Relaxed crystal structures

Bi2Zr9N6 (P-62m), relaxed in r2SCAN:
{"group": "P-62m", "cell": {"a": 5.596, "c": 10.227}, "sites": [["Zr", "1a", 0, 0, 0], ["Zr", "2c", "1/3", "2/3", 0], ["Zr", "6i", 0.6636, 0, 0.2602], ["N", "6i", 0.3351, 0, 0.1356], ["Bi", "2d", "1/3", "2/3", 0.5]]}

Bi2Zr9N6 (P-31m), relaxed in r2SCAN:
{"group": "P-31m", "cell": {"a": 5.606, "c": 10.216}, "sites": [["Zr", "1a", 0, 0, 0], ["Zr", "2c", "1/3", "2/3", 0], ["Zr", "6k", 0.6653, 0, 0.2586], ["N", "6k", 0.3352, 0, 0.127], ["Bi", "2d", "1/3", "2/3", 0.5]]}

ScZr2N (P-3m1), relaxed in r2SCAN:
{"group": "P-3m1", "cell": {"a": 3.24, "c": 15.861}, "sites": [["Sc", "2d", "1/3", "2/3", 0.095], ["N", "2c", 0, 0, 0.1672], ["Zr", "2d", "2/3", "1/3", 0.2528], ["Zr", "2d", "1/3", "2/3", 0.4196]]}

YZr2N (P-3m1), relaxed in r2SCAN:
{"group": "P-3m1", "cell": {"a": 3.346, "c": 16.307}, "sites": [["Y", "2d", "1/3", "2/3", 0.101], ["N", "2c", 0, 0, 0.1848], ["Zr", "2d", "2/3", "1/3", 0.2626], ["Zr", "2d", "1/3", "2/3", 0.4238]]}

LuZr2N (P-3m1), relaxed in r2SCAN:
{"group": "P-3m1", "cell": {"a": 3.301, "c": 16.076}, "sites": [["Lu", "2d", "1/3", "2/3", 0.097], ["N", "2c", 0, 0, 0.1757], ["Zr", "2d", "2/3", "1/3", 0.2585], ["Zr", "2d", "1/3", "2/3", 0.4219]]}

LaZr4SbN2 (Cmcm), relaxed in r2SCAN:
{"group": "Cmcm", "cell": {"a": 4.553, "b": 30.96, "c": 4.51}, "sites": [["Zr", "4c", 0, 0.5432, 0.25], ["Zr", "4c", 0, 0.9662, 0.25], ["Zr", "4c", 0, 0.11, 0.25], ["Zr", "4c", 0, 0.3841, 0.25], ["N", "4c", 0, 0.0389, 0.25], ["N", "4c", 0, 0.6185, 0.25], ["La", "4c", 0, 0.7033, 0.25], ["Sb", "4c", 0, 0.8141, 0.25]]}

SrZr4SbN2 (Cmcm), relaxed in r2SCAN:
{"group": "Cmcm", "cell": {"a": 4.553, "b": 31.292, "c": 4.524}, "sites": [["Zr", "4c", 0, 0.5416, 0.25], ["Zr", "4c", 0, 0.9667, 0.25], ["Zr", "4c", 0, 0.1089, 0.25], ["Zr", "4c", 0, 0.3858, 0.25], ["N", "4c", 0, 0.0391, 0.25], ["N", "4c", 0, 0.6167, 0.25], ["Sr", "4c", 0, 0.7037, 0.25], ["Sb", "4c", 0, 0.8173, 0.25]]}

Ba2Zr10Sb2N5 (I-4m2), relaxed in r2SCAN:
{"group": "I-4m2", "cell": {"a": 4.549, "c": 37.507}, "sites": [["Zr", "4f", 0, 0.5, 0.0043], ["Zr", "4e", 0, 0, 0.0603], ["Zr", "4e", 0, 0, 0.567], ["Zr", "4f", 0, 0.5, 0.1228], ["Zr", "4f", 0, 0.5, 0.8722], ["N", "2a", 0, 0, 0], ["N", "4f", 0, 0.5, 0.0639], ["N", "4e", 0, 0, 0.629], ["Ba", "4e", 0, 0, 0.7087], ["Sb", "4e", 0, 0, 0.1833]]}

Ca2Zr10Sb2N5 (I-4m2), relaxed in r2SCAN:
{"group": "I-4m2", "cell": {"a": 4.51, "c": 35.301}, "sites": [["Zr", "4f", 0, 0.5, 0.0049], ["Zr", "4e", 0, 0, 0.0645], ["Zr", "4e", 0, 0, 0.5718], ["Zr", "4f", 0, 0.5, 0.131], ["Zr", "4f", 0, 0.5, 0.864], ["N", "2a", 0, 0, 0], ["N", "4f", 0, 0.5, 0.0682], ["N", "4e", 0, 0, 0.6386], ["Ca", "4e", 0, 0, 0.7099], ["Sb", "4e", 0, 0, 0.1973]]}

Sr2Zr10Bi2N5 (I-4m2), relaxed in r2SCAN:
{"group": "I-4m2", "cell": {"a": 4.546, "c": 36.49}, "sites": [["Zr", "4f", 0, 0.5, 0.0045], ["Zr", "4e", 0, 0, 0.0622], ["Zr", "4e", 0, 0, 0.569], ["Zr", "4f", 0, 0.5, 0.1258], ["Zr", "4f", 0, 0.5, 0.8694], ["N", "2a", 0, 0, 0], ["N", "4f", 0, 0.5, 0.0654], ["N", "4e", 0, 0, 0.6334], ["Sr", "4e", 0, 0, 0.7086], ["Bi", "4e", 0, 0, 0.1921]]}

Na2Zr10Bi2N5 (I-4m2), relaxed in r2SCAN:
{"group": "I-4m2", "cell": {"a": 4.497, "c": 36.28}, "sites": [["Zr", "4f", 0, 0.5, 0.0045], ["Zr", "4e", 0, 0, 0.0616], ["Zr", "4e", 0, 0, 0.5696], ["Zr", "4f", 0, 0.5, 0.1291], ["Zr", "4f", 0, 0.5, 0.8621], ["N", "2a", 0, 0, 0], ["N", "4f", 0, 0.5, 0.068], ["N", "4e", 0, 0, 0.6313], ["Na", "4e", 0, 0, 0.7151], ["Bi", "4e", 0, 0, 0.194]]}

Ca2Zr10Bi2N5 (I-4m2), relaxed in r2SCAN:
{"group": "I-4m2", "cell": {"a": 4.523, "c": 35.59}, "sites": [["Zr", "4f", 0, 0.5, 0.0048], ["Zr", "4e", 0, 0, 0.064], ["Zr", "4e", 0, 0, 0.571], ["Zr", "4f", 0, 0.5, 0.1295], ["Zr", "4f", 0, 0.5, 0.8656], ["N", "2a", 0, 0, 0], ["N", "4f", 0, 0.5, 0.0673], ["N", "4e", 0, 0, 0.6374], ["Ca", "4e", 0, 0, 0.7082], ["Bi", "4e", 0, 0, 0.198]]}

SrZr5SbN3 (I-4m2), relaxed in r2SCAN:
{"group": "I-4m2", "cell": {"a": 4.55, "c": 35.876}, "sites": [["Zr", "4f", 0, 0.5, 0.0041], ["Zr", "4e", 0, 0, 0.064], ["Zr", "4e", 0, 0, 0.5663], ["Zr", "4f", 0, 0.5, 0.1264], ["Zr", "4f", 0, 0.5, 0.869], ["N", "2a", 0, 0, 0], ["N", "2b", 0, 0, 0.5], ["N", "4f", 0, 0.5, 0.0648], ["N", "4e", 0, 0, 0.6331], ["Sr", "4e", 0, 0, 0.7094], ["Sb", "4e", 0, 0, 0.1914]]}

SrCaZr10Bi2N5 (Imm2), relaxed in r2SCAN:
{"group": "Imm2", "cell": {"a": 4.528, "b": 4.54, "c": 36.143}, "sites": [["Zr", "2b", 0, 0.5, 0.0046], ["Zr", "2b", 0, 0.5, 0.4953], ["Zr", "2a", 0, 0, 0.0629], ["Zr", "2a", 0, 0, 0.9371], ["Zr", "2a", 0, 0, 0.5698], ["Zr", "2a", 0, 0, 0.4302], ["Zr", "2b", 0, 0.5, 0.1271], ["Zr", "2b", 0, 0.5, 0.3724], ["Zr", "2b", 0, 0.5, 0.6317], ["Zr", "2b", 0, 0.5, 0.8674], ["N", "2a", 0, 0, 0], ["N", "2b", 0, 0.5, 0.066], ["N", "2b", 0, 0.5, 0.4336], ["N", "2a", 0, 0, 0.6353], ["N", "2a", 0, 0, 0.3654], ["Ca", "2a", 0, 0, 0.7046], ["Sr", "2a", 0, 0, 0.2887], ["Bi", "2a", 0, 0, 0.1944], ["Bi", "2a", 0, 0, 0.8054]]}

SrCaZr10Bi2N5 (P-4m2), relaxed in r2SCAN:
{"group": "P-4m2", "cell": {"a": 4.534, "c": 36.052}, "sites": [["Zr", "2e", 0, 0, 0.2489], ["Zr", "2f", 0.5, 0.5, 0.2583], ["Zr", "2g", 0, 0.5, 0.8095], ["Zr", "2g", 0, 0.5, 0.6833], ["Zr", "2g", 0, 0.5, 0.1837], ["Zr", "2g", 0, 0.5, 0.3236], ["Zr", "2e", 0, 0, 0.1259], ["Zr", "2f", 0.5, 0.5, 0.3812], ["Zr", "2e", 0, 0, 0.3859], ["Zr", "2f", 0.5, 0.5, 0.121], ["N", "2g", 0, 0.5, 0.7464], ["N", "2e", 0, 0, 0.1872], ["N", "2f", 0.5, 0.5, 0.3199], ["N", "2g", 0, 0.5, 0.1184], ["N", "2g", 0, 0.5, 0.389], ["Sr", "2g", 0, 0.5, 0.0418], ["Ca", "2g", 0, 0.5, 0.4587], ["Bi", "2g", 0, 0.5, 0.9414], ["Bi", "2g", 0, 0.5, 0.5513]]}

SrCaZr10Bi2N5 (Cmcm), relaxed in r2SCAN:
{"group": "Cmcm", "cell": {"a": 4.539, "b": 74.005, "c": 4.551}, "sites": [["Zr", "4c", 0, 0.986, 0.25], ["Zr", "4c", 0, 0.5184, 0.25], ["Zr", "4c", 0, 0.0464, 0.25], ["Zr", "4c", 0, 0.4493, 0.25], ["Zr", "4c", 0, 0.5789, 0.25], ["Zr", "4c", 0, 0.9168, 0.25], ["Zr", "4c", 0, 0.3887, 0.25], ["Zr", "4c", 0, 0.115, 0.25], ["Zr", "4c", 0, 0.8568, 0.25], ["Zr", "4c", 0, 0.6456, 0.25], ["N", "4c", 0, 0.0161, 0.25], ["N", "4c", 0, 0.5487, 0.25], ["N", "4c", 0, 0.4193, 0.25], ["N", "4c", 0, 0.8866, 0.25], ["N", "4c", 0, 0.1467, 0.25], ["Ca", "4c", 0, 0.1819, 0.25], ["Sr", "4c", 0, 0.2712, 0.25], ["Bi", "4c", 0, 0.3252, 0.25], ["Bi", "4c", 0, 0.2238, 0.25]]}
